Relaxed structures from a DFT study of one Na atom on free-standing graphene with a six-atom hole (one ring)

They can include metastable forms and reference structures, such as a clean host or a free molecule. Learned potentials proposed many of the starting structures, and made any amorphous part.

A slab (C66Na, net moment 1 μB), relaxed in r2SCAN+rVV10:
67
Lattice="14.7285 0 0 -7.3642 12.7552 0 0 0 14" pbc="T T F"
C 3.684 0.713 6.982
C 6.144 0.708 6.997
C 8.591 0.706 7.012
C 11.051 0.702 7.015
C 4.918 1.425 6.988
C 7.367 1.416 7.005
C 9.819 1.42 7.015
C 12.21 1.45 7.011
C 2.536 1.466 6.976
C 2.459 2.836 6.981
C 4.913 2.837 6.991
C 7.365 2.838 7.008
C 9.818 2.833 7.018
C 12.266 2.826 7.011
C -0.001 2.93 6.991
C -1.229 3.545 7.004
C 1.224 3.549 6.987
C 3.692 3.549 6.988
C 6.143 3.548 7.003
C 8.587 3.546 7.017
C 11.037 3.544 7.018
C -1.227 4.969 7.009
C 1.226 4.973 6.997
C 3.684 4.969 6.997
C 6.14 4.961 7.01
C 8.588 4.959 7.021
C 11.044 4.964 7.021
C -2.459 5.673 7.017
C -0.001 5.673 7.005
C 2.459 5.677 7
C 4.909 5.674 7.007
C 7.363 5.666 7.019
C 9.819 5.67 7.024
C -2.457 7.086 7.018
C 0 7.094 7.011
C 2.458 7.091 7.009
C 4.906 7.089 7.014
C 7.362 7.087 7.022
C 9.82 7.083 7.023
C -3.682 7.79 7.02
C -1.225 7.797 7.015
C 1.224 7.799 7.012
C 3.682 7.8 7.014
C 6.138 7.795 7.02
C 8.587 7.788 7.022
C -3.675 9.21 7.013
C -1.222 9.21 7.012
C 1.224 9.212 7.014
C 3.68 9.222 7.018
C 6.133 9.221 7.019
C 8.58 9.21 7.017
C 7.36 9.849 7.017
C -4.91 9.92 7.009
C -2.453 9.92 7.008
C 0.001 9.918 7.012
C 2.454 9.922 7.017
C 4.899 9.954 7.018
C -4.829 11.291 6.996
C -2.446 11.332 6.999
C 0.004 11.34 7.009
C 2.462 11.333 7.016
C 4.932 11.352 7.016
C -3.68 12.043 6.99
C -1.219 12.048 7.001
C 1.23 12.046 7.012
C 3.704 12.023 7.016
Na 7.111 12.611 6.998

A slab (C66Na, net moment 1 μB), relaxed in r2SCAN+rVV10:
67
Lattice="14.7285 0 0 -7.3642 12.7552 0 0 0 14" pbc="T T F"
Na 14.478 0.144 6.992
C 3.685 0.713 7.016
C 6.145 0.708 7.007
C 8.595 0.71 6.993
C 11.069 0.732 6.983
C 4.919 1.424 7.012
C 7.369 1.416 7
C 9.826 1.423 6.988
C 12.297 1.403 6.984
C 2.536 1.465 7.015
C 2.455 2.836 7.01
C 4.912 2.836 7.009
C 7.366 2.838 7
C 9.819 2.834 6.991
C 12.264 2.802 6.988
C -0.004 2.906 6.998
C -1.231 3.535 6.994
C 1.215 3.545 7.004
C 3.69 3.546 7.008
C 6.143 3.546 7.004
C 8.589 3.544 6.996
C 11.045 3.533 6.99
C -1.226 4.96 6.996
C 1.223 4.968 7.001
C 3.682 4.965 7.003
C 6.14 4.958 7.001
C 8.589 4.957 6.998
C 11.046 4.956 6.995
C -2.458 5.667 6.997
C -0.002 5.668 6.999
C 2.456 5.672 7.001
C 4.908 5.669 7.001
C 7.364 5.662 7
C 9.822 5.665 6.998
C -2.455 7.082 7.001
C -0.001 7.09 6.999
C 2.455 7.086 6.997
C 4.905 7.083 6.997
C 7.364 7.083 7
C 9.824 7.079 7.002
C -3.68 7.787 7.005
C -1.225 7.795 7.002
C 1.223 7.797 6.997
C 3.679 7.791 6.994
C 6.138 7.786 6.997
C 8.59 7.783 7.003
C -3.672 9.207 7.01
C -1.221 9.208 7.004
C 1.223 9.21 6.995
C 3.673 9.211 6.99
C 6.135 9.211 6.994
C 8.589 9.206 7.006
C 7.363 9.826 7
C -4.906 9.92 7.012
C -2.452 9.918 7.009
C 0.001 9.918 7
C 2.454 9.922 6.99
C 4.901 9.93 6.988
C -4.828 11.29 7.017
C -2.446 11.331 7.012
C 0.003 11.34 7
C 2.455 11.336 6.988
C 4.845 11.305 6.983
C -3.68 12.043 7.017
C -1.22 12.048 7.007
C 1.227 12.05 6.993
C 3.686 12.053 6.983
